Relaxed surfaces of GaNa3As2 (Ibam)

Miller indices refer to the conventional cell with roughly a = 6.9 Å, b = 13.6 Å, c = 6.3 Å. A slab's termination, or an adsorbate's site, needn't be the most stable one. Unless it was free, the lattice is the bulk crystal's, which may come from another functional.

A (010) slab (8 As, 4 Ga and 12 Na atoms), relaxed in r2SCAN:
24
Lattice="6.3316 0 0 0 6.8806 0 0 0 26.5162" pbc="T T F"
Na 3.166 2.082 7.577
Na 0 4.799 7.577
As 0 2.048 8.474
As 3.166 4.833 8.474
Na 1.583 0 9.92
Na 4.749 0 9.92
Ga 1.583 3.44 9.906
Ga 4.749 3.44 9.906
As 3.166 2.033 11.294
As 0 4.848 11.294
Na 0 2.136 12.392
Na 3.166 4.744 12.392
Na 3.166 1.304 14.125
Na 0 5.577 14.125
As 0 1.407 15.222
As 3.166 5.473 15.222
Ga 1.583 0 16.61
Ga 4.749 0 16.61
Na 1.583 3.44 16.596
Na 4.749 3.44 16.596
As 3.166 1.392 18.043
As 0 5.488 18.043
Na 0 1.359 18.939
Na 3.166 5.522 18.939
